Relaxed structures from a DFT study of these cases:
- HfCl4 adsorbed on a full inhibitor layer of benzenethiol (bound by PhSH → C6H5* + S* + ½ H2; 1.9 per nm²) on bare Ru(0001)
- the reaction [S]* + HfCl4 → Cl* + [S]HfCl3* at a full inhibitor layer of benzenethiol (bound by PhSH → C6H5* + S* + ½ H2; 1.9 per nm²) on bare Ru(0001)
- the reaction HfCl4 → HfCl3* + Cl* at a full inhibitor layer of benzenethiol (bound by PhSH → C6H5* + S* + ½ H2; 1.9 per nm²) on bare Ru(0001)
- HfCl4 adsorbed on a full inhibitor layer of benzenethiol (bound by PhSH → C6H5* + S* + ½ H2; 1.9 per nm²), less one molecule per cell, on bare Ru(0001)
- the reaction HfCl4 → HfCl3* + Cl* at a full inhibitor layer of benzenethiol (bound by PhSH → C6H5* + S* + ½ H2; 1.9 per nm²), less one molecule per cell, on bare Ru(0001)

They can include metastable forms and reference structures, such as a clean host or a free molecule. Learned potentials proposed many of the starting structures, and made any amorphous part.

A slab (C18H15Ru100S3), relaxed in r2SCAN+rVV10 with the first 50 atoms held:
136
Lattice="13.485 0 0 -6.7425 11.6784 0 0 0 22.5" pbc="T T F"
Ru 0 1.557 6
Ru 2.697 1.557 6
Ru 5.394 1.557 6
Ru 8.091 1.557 6
Ru 10.788 1.557 6
Ru -1.349 3.893 6
Ru 1.348 3.893 6
Ru 4.045 3.893 6
Ru 6.742 3.893 6
Ru 9.439 3.893 6
Ru -2.697 6.229 6
Ru 0 6.229 6
Ru 2.697 6.229 6
Ru 5.394 6.229 6
Ru 8.091 6.229 6
Ru -4.046 8.564 6
Ru -1.349 8.564 6
Ru 1.348 8.564 6
Ru 4.045 8.564 6
Ru 6.742 8.564 6
Ru -5.394 10.9 6
Ru -2.697 10.9 6
Ru 0 10.9 6
Ru 2.697 10.9 6
Ru 5.394 10.9 6
Ru 1.348 0.779 8.126
Ru 4.045 0.779 8.126
Ru 6.742 0.779 8.126
Ru 9.439 0.779 8.126
Ru 12.136 0.779 8.126
Ru 0 3.114 8.126
Ru 2.697 3.114 8.126
Ru 5.394 3.114 8.126
Ru 8.091 3.114 8.126
Ru 10.788 3.114 8.126
Ru -1.349 5.45 8.126
Ru 1.348 5.45 8.126
Ru 4.045 5.45 8.126
Ru 6.742 5.45 8.126
Ru 9.439 5.45 8.126
Ru -2.697 7.786 8.126
Ru 0 7.786 8.126
Ru 2.697 7.786 8.126
Ru 5.394 7.786 8.126
Ru 8.091 7.786 8.126
Ru -4.046 10.121 8.126
Ru -1.349 10.121 8.126
Ru 1.348 10.121 8.126
Ru 4.045 10.121 8.126
Ru 6.742 10.121 8.126
Ru -0.009 1.569 10.241
Ru 2.696 1.565 10.23
Ru 5.395 1.565 10.24
Ru 10.789 1.555 10.234
Ru 6.747 3.896 10.233
Ru 9.451 3.878 10.223
Ru 5.392 6.23 10.247
Ru -4.048 8.555 10.241
Ru 1.362 8.572 10.23
Ru 4.043 8.57 10.231
Ru -5.385 10.886 10.243
Ru -2.713 10.895 10.243
Ru 0.002 10.896 10.243
Ru 2.713 10.91 10.224
Ru 5.408 10.903 10.248
Ru 8.102 1.55 10.251
Ru -1.356 3.893 10.268
Ru 1.365 3.895 10.277
Ru 4.041 3.891 10.268
Ru -2.697 6.227 10.257
Ru 0.007 6.224 10.252
Ru 2.689 6.243 10.256
Ru 8.096 6.224 10.255
Ru -1.359 8.573 10.252
Ru 6.748 8.57 10.269
Ru 1.284 0.78 12.343
Ru 4.091 0.774 12.316
Ru 6.779 0.772 12.284
Ru 9.396 0.761 12.344
Ru 12.145 0.751 12.323
Ru -0.007 3.137 12.293
Ru 5.422 3.119 12.319
Ru 8.099 3.129 12.316
Ru -1.334 5.41 12.289
Ru 6.734 5.435 12.295
Ru 1.338 5.454 12.344
Ru 4.028 5.476 12.342
Ru -2.7 7.8 12.332
Ru 0.001 7.838 12.29
Ru 2.727 7.789 12.349
Ru 5.409 7.805 12.271
Ru 8.076 7.806 12.343
Ru -1.302 10.106 12.313
Ru 1.359 10.125 12.332
Ru 4.045 10.083 12.28
Ru 6.699 10.129 12.295
Ru 2.698 3.076 12.355
Ru 10.785 3.179 12.365
Ru 9.482 5.483 12.358
Ru -4.031 10.14 12.361
S 10.792 1.543 14.02
C -4.057 11.382 13.998
S 6.783 3.884 14.055
C 2.848 6.708 14.089
C 9.461 6.661 14.054
S 0.042 9.381 14.081
C 1.406 0.278 14.403
C 3.875 0.443 14.423
H 5.007 6.956 14.371
C 1.309 1.697 14.496
C 2.505 2.516 14.508
H 0.712 6.528 14.509
H -1.881 6.644 14.517
H 7.327 6.625 14.512
C 3.766 1.851 14.593
C -2.815 7.197 14.62
C 8.244 7.2 14.605
C 4.115 6.392 14.667
H -6.151 11.318 14.737
H 0.375 2.146 14.83
C 1.709 6.193 14.791
H -1.995 11.591 14.788
H 2.43 3.503 14.938
H 4.62 2.414 14.953
C -2.838 8.254 15.543
C 8.254 8.269 15.513
C 4.232 5.617 15.831
H 7.306 8.631 15.901
C 1.84 5.459 15.965
H -1.9 8.607 15.956
C -4.037 8.824 15.951
H 5.217 5.432 16.245
H 0.947 5.137 16.489
C 3.101 5.157 16.483
H -4.038 9.656 16.644
H 3.192 4.589 17.4

A slab (C18Cl4H15HfRu100S3), relaxed in r2SCAN+rVV10 with the first 50 atoms held:
141
Lattice="13.485 0 0 -6.7425 11.6784 0 0 0 25" pbc="T T F"
Ru 0 1.557 6
Ru 2.697 1.557 6
Ru 5.394 1.557 6
Ru 8.091 1.557 6
Ru 10.788 1.557 6
Ru -1.349 3.893 6
Ru 1.348 3.893 6
Ru 4.045 3.893 6
Ru 6.742 3.893 6
Ru 9.439 3.893 6
Ru -2.697 6.229 6
Ru 0 6.229 6
Ru 2.697 6.229 6
Ru 5.394 6.229 6
Ru 8.091 6.229 6
Ru -4.046 8.564 6
Ru -1.349 8.564 6
Ru 1.348 8.564 6
Ru 4.045 8.564 6
Ru 6.742 8.564 6
Ru -5.394 10.9 6
Ru -2.697 10.9 6
Ru 0 10.9 6
Ru 2.697 10.9 6
Ru 5.394 10.9 6
Ru 1.348 0.779 8.126
Ru 4.045 0.779 8.126
Ru 6.742 0.779 8.126
Ru 9.439 0.779 8.126
Ru 12.136 0.779 8.126
Ru 0 3.114 8.126
Ru 2.697 3.114 8.126
Ru 5.394 3.114 8.126
Ru 8.091 3.114 8.126
Ru 10.788 3.114 8.126
Ru -1.349 5.45 8.126
Ru 1.348 5.45 8.126
Ru 4.045 5.45 8.126
Ru 6.742 5.45 8.126
Ru 9.439 5.45 8.126
Ru -2.697 7.786 8.126
Ru 0 7.786 8.126
Ru 2.697 7.786 8.126
Ru 5.394 7.786 8.126
Ru 8.091 7.786 8.126
Ru -4.046 10.121 8.126
Ru -1.349 10.121 8.126
Ru 1.348 10.121 8.126
Ru 4.045 10.121 8.126
Ru 6.742 10.121 8.126
Ru -0.005 1.569 10.237
Ru 2.7 1.564 10.231
Ru 10.785 1.553 10.24
Ru 6.742 3.901 10.234
Ru 9.434 3.885 10.216
Ru -2.693 6.231 10.248
Ru 2.69 6.234 10.237
Ru 8.083 6.227 10.224
Ru -4.035 8.557 10.221
Ru -1.357 8.567 10.25
Ru 1.367 8.562 10.246
Ru 4.035 8.566 10.242
Ru -0.001 10.907 10.236
Ru 5.401 10.905 10.23
Ru 5.401 1.567 10.25
Ru 8.095 1.551 10.255
Ru -1.349 3.902 10.257
Ru 1.358 3.89 10.258
Ru 4.047 3.892 10.265
Ru 0.003 6.22 10.257
Ru 5.386 6.234 10.267
Ru 6.747 8.565 10.261
Ru -5.381 10.892 10.255
Ru -2.707 10.896 10.252
Ru 2.704 10.911 10.259
Ru 1.287 0.789 12.334
Ru 4.087 0.781 12.335
Ru 6.779 0.784 12.339
Ru 12.143 0.779 12.295
Ru -0.007 3.132 12.279
Ru 2.705 3.078 12.331
Ru 5.424 3.143 12.325
Ru 8.099 3.149 12.319
Ru 10.789 3.138 12.301
Ru 1.337 5.431 12.329
Ru 9.463 5.449 12.299
Ru -1.357 5.457 12.329
Ru 4.03 5.456 12.34
Ru 6.758 5.499 12.31
Ru -2.738 7.802 12.347
Ru 0 7.82 12.294
Ru 5.411 7.804 12.29
Ru 8.111 7.814 12.289
Ru -4.057 10.132 12.347
Ru -1.313 10.103 12.3
Ru 1.36 10.098 12.326
Ru 4.045 10.089 12.319
Ru 6.742 10.133 12.27
Ru 9.447 0.807 12.365
Ru 2.717 7.76 12.398
S 10.901 1.639 14.034
S 6.78 4.008 14.035
C -3.242 6.207 14.023
C -4.115 11.326 14.006
C 2.77 6.564 14.132
S 0.025 9.298 14.134
H 8.591 7.674 14.228
C 1.386 0.303 14.404
C 3.861 0.296 14.426
H 0.596 6.343 14.357
C -3.792 7.486 14.375
Cl 5.104 9.211 14.437
C 1.396 1.725 14.487
C 2.644 2.449 14.451
H 4.926 6.599 14.541
C 3.866 1.704 14.556
Cl 7.096 0.853 14.657
H -1.815 4.708 14.716
C 1.573 5.952 14.656
H -6.216 11.41 14.745
H 0.498 2.248 14.814
C -2.141 5.744 14.809
C 3.974 6.148 14.796
H -2.033 11.394 14.765
H 4.761 2.201 14.91
H 2.649 3.446 14.853
Hf 2.464 9.172 14.881
C -3.218 8.277 15.398
H -3.676 9.228 15.645
C 1.587 5.133 15.783
C -1.619 6.535 15.83
C 3.963 5.335 15.933
C -2.126 7.807 16.1
Cl 3.016 11.104 16.078
H 0.65 4.736 16.159
H 4.904 5.121 16.427
C 2.771 4.857 16.454
H -0.814 6.161 16.451
Cl 1.881 8.114 16.923
H -1.687 8.405 16.889
H 2.764 4.263 17.36

A slab (C18ClH15Ru100S2), relaxed in r2SCAN+rVV10 with the first 50 atoms held:
136
Lattice="13.485 0 0 -6.7425 11.6784 0 0 0 25" pbc="T T F"
Ru 0 1.557 6
Ru 2.697 1.557 6
Ru 5.394 1.557 6
Ru 8.091 1.557 6
Ru 10.788 1.557 6
Ru -1.349 3.893 6
Ru 1.348 3.893 6
Ru 4.045 3.893 6
Ru 6.742 3.893 6
Ru 9.439 3.893 6
Ru -2.697 6.229 6
Ru 0 6.229 6
Ru 2.697 6.229 6
Ru 5.394 6.229 6
Ru 8.091 6.229 6
Ru -4.046 8.564 6
Ru -1.349 8.564 6
Ru 1.348 8.564 6
Ru 4.045 8.564 6
Ru 6.742 8.564 6
Ru -5.394 10.9 6
Ru -2.697 10.9 6
Ru 0 10.9 6
Ru 2.697 10.9 6
Ru 5.394 10.9 6
Ru 1.348 0.779 8.126
Ru 4.045 0.779 8.126
Ru 6.742 0.779 8.126
Ru 9.439 0.779 8.126
Ru 12.136 0.779 8.126
Ru 0 3.114 8.126
Ru 2.697 3.114 8.126
Ru 5.394 3.114 8.126
Ru 8.091 3.114 8.126
Ru 10.788 3.114 8.126
Ru -1.349 5.45 8.126
Ru 1.348 5.45 8.126
Ru 4.045 5.45 8.126
Ru 6.742 5.45 8.126
Ru 9.439 5.45 8.126
Ru -2.697 7.786 8.126
Ru 0 7.786 8.126
Ru 2.697 7.786 8.126
Ru 5.394 7.786 8.126
Ru 8.091 7.786 8.126
Ru -4.046 10.121 8.126
Ru -1.349 10.121 8.126
Ru 1.348 10.121 8.126
Ru 4.045 10.121 8.126
Ru 6.742 10.121 8.126
Ru 8.097 1.549 10.243
Ru -0.007 1.57 10.239
Ru 2.698 1.565 10.233
Ru 5.398 1.571 10.243
Ru 10.789 1.55 10.23
Ru 6.739 3.898 10.231
Ru 9.441 3.881 10.224
Ru 8.081 6.226 10.232
Ru -4.037 8.557 10.229
Ru 1.356 8.571 10.228
Ru 4.044 8.57 10.23
Ru 0 10.9 10.241
Ru 5.404 10.901 10.246
Ru -1.347 3.902 10.267
Ru 1.362 3.897 10.274
Ru 4.045 3.892 10.271
Ru -2.697 6.227 10.254
Ru 0 6.227 10.287
Ru 2.692 6.244 10.251
Ru 5.393 6.222 10.252
Ru -1.366 8.566 10.253
Ru 6.747 8.57 10.272
Ru -5.382 10.89 10.25
Ru -2.709 10.897 10.261
Ru 2.708 10.907 10.251
Ru 1.281 0.785 12.339
Ru 4.093 0.782 12.329
Ru 6.778 0.768 12.277
Ru 9.407 0.771 12.347
Ru 12.138 0.757 12.316
Ru 0 3.131 12.29
Ru 5.428 3.128 12.336
Ru 8.104 3.122 12.312
Ru 10.782 3.096 12.313
Ru 1.356 5.441 12.339
Ru 9.456 5.446 12.304
Ru 6.769 5.468 12.326
Ru 0.001 7.817 12.28
Ru 2.721 7.805 12.315
Ru 5.423 7.79 12.287
Ru 8.073 7.829 12.283
Ru -1.318 10.115 12.286
Ru 1.364 10.128 12.302
Ru 4.055 10.091 12.284
Ru 6.711 10.112 12.293
Ru 2.701 3.082 12.354
Ru -1.356 5.445 12.353
Ru 4.031 5.487 12.352
Ru -2.732 7.795 12.352
Ru -4.054 10.13 12.371
S 10.804 1.528 14.048
C -3.171 6.12 14.023
C -4.074 11.364 14.017
S 6.816 3.913 14.05
C 2.943 6.785 14.066
Cl 0.047 9.396 14.247
H 5.09 7.25 14.306
H 8.877 7.768 14.331
C 1.407 0.311 14.408
C 3.879 0.396 14.429
C 1.358 1.733 14.498
C 2.577 2.513 14.506
C -3.57 7.422 14.484
C 3.819 1.807 14.588
H -1.914 4.438 14.625
H 0.845 6.428 14.566
C 4.261 6.564 14.565
C -2.086 5.506 14.734
H -6.176 11.385 14.74
H 0.435 2.211 14.825
C 1.88 6.182 14.809
H -2 11.522 14.787
H 4.689 2.343 14.949
H 2.538 3.503 14.939
C -2.851 8.1 15.487
C 4.501 5.774 15.706
C -1.434 6.184 15.765
H -3.19 9.083 15.797
C 2.133 5.449 15.961
H 5.517 5.658 16.063
C -1.776 7.488 16.11
H -0.671 5.665 16.333
C 3.442 5.224 16.401
H 1.307 5.041 16.532
H -1.237 8.003 16.896
H 3.621 4.645 17.299

A slab (C18Cl4H15HfRu100S3), relaxed in r2SCAN+rVV10 with the first 50 atoms held:
141
Lattice="13.485 0 0 -6.7425 11.6784 0 0 0 25" pbc="T T F"
Ru 0 1.557 6
Ru 2.697 1.557 6
Ru 5.394 1.557 6
Ru 8.091 1.557 6
Ru 10.788 1.557 6
Ru -1.349 3.893 6
Ru 1.348 3.893 6
Ru 4.045 3.893 6
Ru 6.742 3.893 6
Ru 9.439 3.893 6
Ru -2.697 6.229 6
Ru 0 6.229 6
Ru 2.697 6.229 6
Ru 5.394 6.229 6
Ru 8.091 6.229 6
Ru -4.046 8.564 6
Ru -1.349 8.564 6
Ru 1.348 8.564 6
Ru 4.045 8.564 6
Ru 6.742 8.564 6
Ru -5.394 10.9 6
Ru -2.697 10.9 6
Ru 0 10.9 6
Ru 2.697 10.9 6
Ru 5.394 10.9 6
Ru 1.348 0.779 8.126
Ru 4.045 0.779 8.126
Ru 6.742 0.779 8.126
Ru 9.439 0.779 8.126
Ru 12.136 0.779 8.126
Ru 0 3.114 8.126
Ru 2.697 3.114 8.126
Ru 5.394 3.114 8.126
Ru 8.091 3.114 8.126
Ru 10.788 3.114 8.126
Ru -1.349 5.45 8.126
Ru 1.348 5.45 8.126
Ru 4.045 5.45 8.126
Ru 6.742 5.45 8.126
Ru 9.439 5.45 8.126
Ru -2.697 7.786 8.126
Ru 0 7.786 8.126
Ru 2.697 7.786 8.126
Ru 5.394 7.786 8.126
Ru 8.091 7.786 8.126
Ru -4.046 10.121 8.126
Ru -1.349 10.121 8.126
Ru 1.348 10.121 8.126
Ru 4.045 10.121 8.126
Ru 6.742 10.121 8.126
Ru -0.008 1.569 10.239
Ru 2.698 1.564 10.231
Ru 5.399 1.566 10.247
Ru 10.782 1.557 10.244
Ru 6.747 3.899 10.235
Ru 9.44 3.883 10.214
Ru 0.009 6.224 10.247
Ru 2.688 6.235 10.235
Ru 8.098 6.23 10.244
Ru -4.043 8.553 10.235
Ru 1.368 8.564 10.242
Ru 4.034 8.566 10.241
Ru -0.002 10.91 10.234
Ru 5.401 10.908 10.232
Ru 8.096 1.554 10.259
Ru -1.354 3.899 10.259
Ru 1.359 3.89 10.262
Ru 4.041 3.892 10.26
Ru -2.696 6.231 10.252
Ru 5.383 6.238 10.257
Ru -1.357 8.571 10.255
Ru 6.749 8.566 10.256
Ru -5.38 10.889 10.252
Ru -2.709 10.896 10.256
Ru 2.708 10.915 10.259
Ru 1.287 0.783 12.337
Ru 4.084 0.781 12.333
Ru 6.778 0.791 12.337
Ru 12.148 0.777 12.299
Ru -0.01 3.134 12.282
Ru 2.701 3.075 12.335
Ru 5.416 3.139 12.314
Ru 8.093 3.16 12.324
Ru 10.79 3.207 12.339
Ru -1.341 5.422 12.279
Ru 1.33 5.44 12.343
Ru 4.023 5.453 12.325
Ru 6.732 5.472 12.282
Ru -2.694 7.798 12.331
Ru 0.003 7.827 12.285
Ru 5.401 7.807 12.283
Ru 8.099 7.809 12.325
Ru -4.044 10.128 12.35
Ru -1.313 10.112 12.3
Ru 1.365 10.109 12.316
Ru 4.043 10.087 12.32
Ru 6.741 10.141 12.269
Ru 9.434 0.806 12.372
Ru 9.468 5.488 12.35
Ru 2.703 7.763 12.399
S 10.891 1.652 14.01
S 6.749 3.998 14.037
C 9.491 6.665 14.047
C -4.095 11.32 14.004
C 2.647 6.559 14.123
S 0.047 9.323 14.132
C 1.392 0.269 14.403
C 3.865 0.317 14.428
H 0.475 6.503 14.402
Cl 5.097 9.137 14.443
C 1.368 1.69 14.494
C 2.6 2.445 14.46
H -1.862 6.466 14.495
H 4.803 6.47 14.514
H 7.354 6.792 14.496
C 3.837 1.725 14.563
C -2.746 7.095 14.616
C 8.32 7.278 14.617
Cl 7.11 0.866 14.654
C 1.419 6.033 14.673
H -6.197 11.353 14.739
H 0.46 2.192 14.825
C 3.83 6.069 14.781
H -2.016 11.433 14.767
H 4.722 2.24 14.918
H 2.575 3.439 14.87
Hf 2.481 9.2 14.88
C -2.685 8.104 15.59
C 8.416 8.306 15.564
C 1.39 5.219 15.808
C 3.78 5.267 15.92
H -1.726 8.353 16.032
C -3.835 8.747 16.023
H 7.504 8.725 15.975
Cl 3.068 11.138 16.054
H 0.427 4.928 16.215
H 4.71 4.997 16.408
C 2.562 4.865 16.457
H -3.774 9.538 16.76
Cl 1.989 8.155 16.948
H 2.531 4.283 17.37

A slab (C12Cl4H10HfRu100S2), relaxed in r2SCAN+rVV10 with the first 50 atoms held:
129
Lattice="13.485 0 0 -6.7425 11.6784 0 0 0 25" pbc="T T F"
Ru 0 1.557 6
Ru 2.697 1.557 6
Ru 5.394 1.557 6
Ru 8.091 1.557 6
Ru 10.788 1.557 6
Ru -1.349 3.893 6
Ru 1.348 3.893 6
Ru 4.045 3.893 6
Ru 6.742 3.893 6
Ru 9.439 3.893 6
Ru -2.697 6.229 6
Ru 0 6.229 6
Ru 2.697 6.229 6
Ru 5.394 6.229 6
Ru 8.091 6.229 6
Ru -4.046 8.564 6
Ru -1.349 8.564 6
Ru 1.348 8.564 6
Ru 4.045 8.564 6
Ru 6.742 8.564 6
Ru -5.394 10.9 6
Ru -2.697 10.9 6
Ru 0 10.9 6
Ru 2.697 10.9 6
Ru 5.394 10.9 6
Ru 1.348 0.779 8.126
Ru 4.045 0.779 8.126
Ru 6.742 0.779 8.126
Ru 9.439 0.779 8.126
Ru 12.136 0.779 8.126
Ru 0 3.114 8.126
Ru 2.697 3.114 8.126
Ru 5.394 3.114 8.126
Ru 8.091 3.114 8.126
Ru 10.788 3.114 8.126
Ru -1.349 5.45 8.126
Ru 1.348 5.45 8.126
Ru 4.045 5.45 8.126
Ru 6.742 5.45 8.126
Ru 9.439 5.45 8.126
Ru -2.697 7.786 8.126
Ru 0 7.786 8.126
Ru 2.697 7.786 8.126
Ru 5.394 7.786 8.126
Ru 8.091 7.786 8.126
Ru -4.046 10.121 8.126
Ru -1.349 10.121 8.126
Ru 1.348 10.121 8.126
Ru 4.045 10.121 8.126
Ru 6.742 10.121 8.126
Ru 10.787 1.55 10.223
Ru -0.006 1.562 10.234
Ru 2.694 1.559 10.23
Ru 5.397 1.57 10.237
Ru 6.736 3.887 10.217
Ru -2.704 6.219 10.249
Ru 0.017 6.228 10.238
Ru -4.049 8.554 10.235
Ru -1.342 8.575 10.226
Ru 4.03 8.56 10.21
Ru -5.383 10.887 10.245
Ru 0.004 10.899 10.245
Ru 5.404 10.904 10.248
Ru 8.099 1.555 10.252
Ru -1.352 3.9 10.259
Ru 1.362 3.893 10.255
Ru 4.05 3.885 10.274
Ru 9.435 3.9 10.251
Ru 2.696 6.233 10.272
Ru 5.399 6.222 10.27
Ru 8.096 6.231 10.266
Ru 1.342 8.56 10.26
Ru 6.74 8.554 10.26
Ru -2.707 10.896 10.257
Ru 2.692 10.908 10.253
Ru 6.767 0.735 12.282
Ru 4.085 0.777 12.302
Ru 12.119 0.764 12.305
Ru 0.014 3.092 12.265
Ru 5.429 3.119 12.326
Ru 8.103 3.132 12.32
Ru 10.781 3.085 12.312
Ru 1.349 5.434 12.29
Ru -2.7 7.836 12.29
Ru 2.691 7.811 12.301
Ru 5.354 7.827 12.297
Ru 8.057 7.837 12.337
Ru -1.3 10.137 12.282
Ru 4.039 10.103 12.276
Ru 6.73 10.116 12.277
Ru 1.33 10.162 12.287
Ru 1.273 0.78 12.352
Ru 9.385 0.752 12.351
Ru 2.685 3.076 12.362
Ru -1.307 5.389 12.37
Ru 4.001 5.443 12.365
Ru 6.799 5.448 12.363
Ru 9.474 5.455 12.401
Ru -0.004 7.784 12.353
Ru -4.008 10.142 12.355
S 10.775 1.512 14.043
C -2.816 6.071 14
C -4.054 11.394 14.006
S 6.772 3.879 14.102
C 1.385 0.238 14.398
C 3.843 0.521 14.41
C -2.716 7.488 14.373
Cl 4.181 8.571 14.356
C 1.222 1.651 14.495
C 2.377 2.527 14.537
C -1.711 5.236 14.451
C -0.412 5.825 14.498
C -0.23 7.268 14.497
C -1.414 8.069 14.51
C 3.667 1.926 14.603
Hf 6.018 6.437 14.66
Cl 7.521 8.468 14.706
H -6.147 11.248 14.73
H 4.74 0.046 14.792
H 0.265 2.044 14.836
H -1.877 4.222 14.793
H 0.426 5.216 14.838
H -3.56 7.998 14.818
Cl 3.78 5.459 14.877
H -1.34 9.094 14.866
H 4.49 2.519 14.982
H 2.252 3.495 15.003
H 0.67 7.667 14.954
Cl 6.728 6.044 16.889

A slab (C12Cl4H10HfRu100S2), relaxed in r2SCAN+rVV10 with the first 50 atoms held:
129
Lattice="13.485 0 0 -6.7425 11.6784 0 0 0 25" pbc="T T F"
Ru 0 1.557 6
Ru 2.697 1.557 6
Ru 5.394 1.557 6
Ru 8.091 1.557 6
Ru 10.788 1.557 6
Ru -1.349 3.893 6
Ru 1.348 3.893 6
Ru 4.045 3.893 6
Ru 6.742 3.893 6
Ru 9.439 3.893 6
Ru -2.697 6.229 6
Ru 0 6.229 6
Ru 2.697 6.229 6
Ru 5.394 6.229 6
Ru 8.091 6.229 6
Ru -4.046 8.564 6
Ru -1.349 8.564 6
Ru 1.348 8.564 6
Ru 4.045 8.564 6
Ru 6.742 8.564 6
Ru -5.394 10.9 6
Ru -2.697 10.9 6
Ru 0 10.9 6
Ru 2.697 10.9 6
Ru 5.394 10.9 6
Ru 1.348 0.779 8.126
Ru 4.045 0.779 8.126
Ru 6.742 0.779 8.126
Ru 9.439 0.779 8.126
Ru 12.136 0.779 8.126
Ru 0 3.114 8.126
Ru 2.697 3.114 8.126
Ru 5.394 3.114 8.126
Ru 8.091 3.114 8.126
Ru 10.788 3.114 8.126
Ru -1.349 5.45 8.126
Ru 1.348 5.45 8.126
Ru 4.045 5.45 8.126
Ru 6.742 5.45 8.126
Ru 9.439 5.45 8.126
Ru -2.697 7.786 8.126
Ru 0 7.786 8.126
Ru 2.697 7.786 8.126
Ru 5.394 7.786 8.126
Ru 8.091 7.786 8.126
Ru -4.046 10.121 8.126
Ru -1.349 10.121 8.126
Ru 1.348 10.121 8.126
Ru 4.045 10.121 8.126
Ru 6.742 10.121 8.126
Ru 10.787 1.548 10.224
Ru -0.007 1.566 10.239
Ru 2.698 1.556 10.225
Ru 5.398 1.571 10.242
Ru 1.354 3.883 10.248
Ru 6.736 3.885 10.222
Ru 9.437 3.891 10.239
Ru -2.705 6.219 10.245
Ru 0.003 6.23 10.242
Ru 2.704 6.236 10.221
Ru 8.08 6.236 10.243
Ru -4.052 8.558 10.23
Ru -1.342 8.575 10.228
Ru -0.001 10.898 10.247
Ru 5.398 10.898 10.237
Ru 8.099 1.548 10.25
Ru -1.351 3.898 10.262
Ru 4.057 3.89 10.273
Ru 5.403 6.228 10.287
Ru 1.343 8.566 10.255
Ru 4.043 8.558 10.251
Ru 6.746 8.561 10.273
Ru -5.387 10.895 10.256
Ru -2.709 10.897 10.255
Ru 2.698 10.901 10.261
Ru 6.767 0.728 12.282
Ru 1.278 0.793 12.342
Ru 4.088 0.778 12.317
Ru 12.127 0.757 12.304
Ru 0.004 3.11 12.277
Ru 2.7 3.08 12.342
Ru 5.419 3.12 12.344
Ru 8.113 3.124 12.303
Ru 10.783 3.086 12.313
Ru 1.371 5.444 12.278
Ru 4.01 5.472 12.336
Ru -2.725 7.847 12.31
Ru -0.038 7.787 12.333
Ru 2.674 7.798 12.291
Ru 8.078 7.828 12.301
Ru -1.308 10.136 12.284
Ru 4.022 10.102 12.283
Ru 6.738 10.125 12.279
Ru 1.346 10.153 12.294
Ru 9.385 0.748 12.36
Ru -1.331 5.406 12.365
Ru 6.785 5.463 12.379
Ru 9.436 5.459 12.358
Ru 5.404 7.835 12.376
Ru -4.071 10.14 12.373
S 10.79 1.512 14.042
C -2.986 6.116 13.983
C -4.09 11.403 14.017
S 6.832 3.832 14.088
Cl 2.682 6.293 14.235
C 1.384 0.338 14.404
C 3.849 0.463 14.425
C -3 7.523 14.381
C 1.314 1.765 14.484
C 2.521 2.568 14.523
C -1.845 5.352 14.462
C -0.505 7.463 14.495
C -1.749 8.196 14.485
C 3.766 1.872 14.607
C -0.609 6.022 14.594
H 0.38 2.221 14.811
H -1.968 4.334 14.811
H -3.905 7.991 14.752
Cl 5.168 8.511 14.778
H -1.739 9.233 14.816
H -6.185 11.405 14.757
H -2.017 11.616 14.791
Hf 5.919 6.163 14.853
H 4.623 2.41 14.993
H 2.47 3.549 14.985
H 0.243 5.473 14.977
H 0.354 7.938 14.959
Cl 7.797 6.678 16.138
Cl 4.635 5.023 16.486
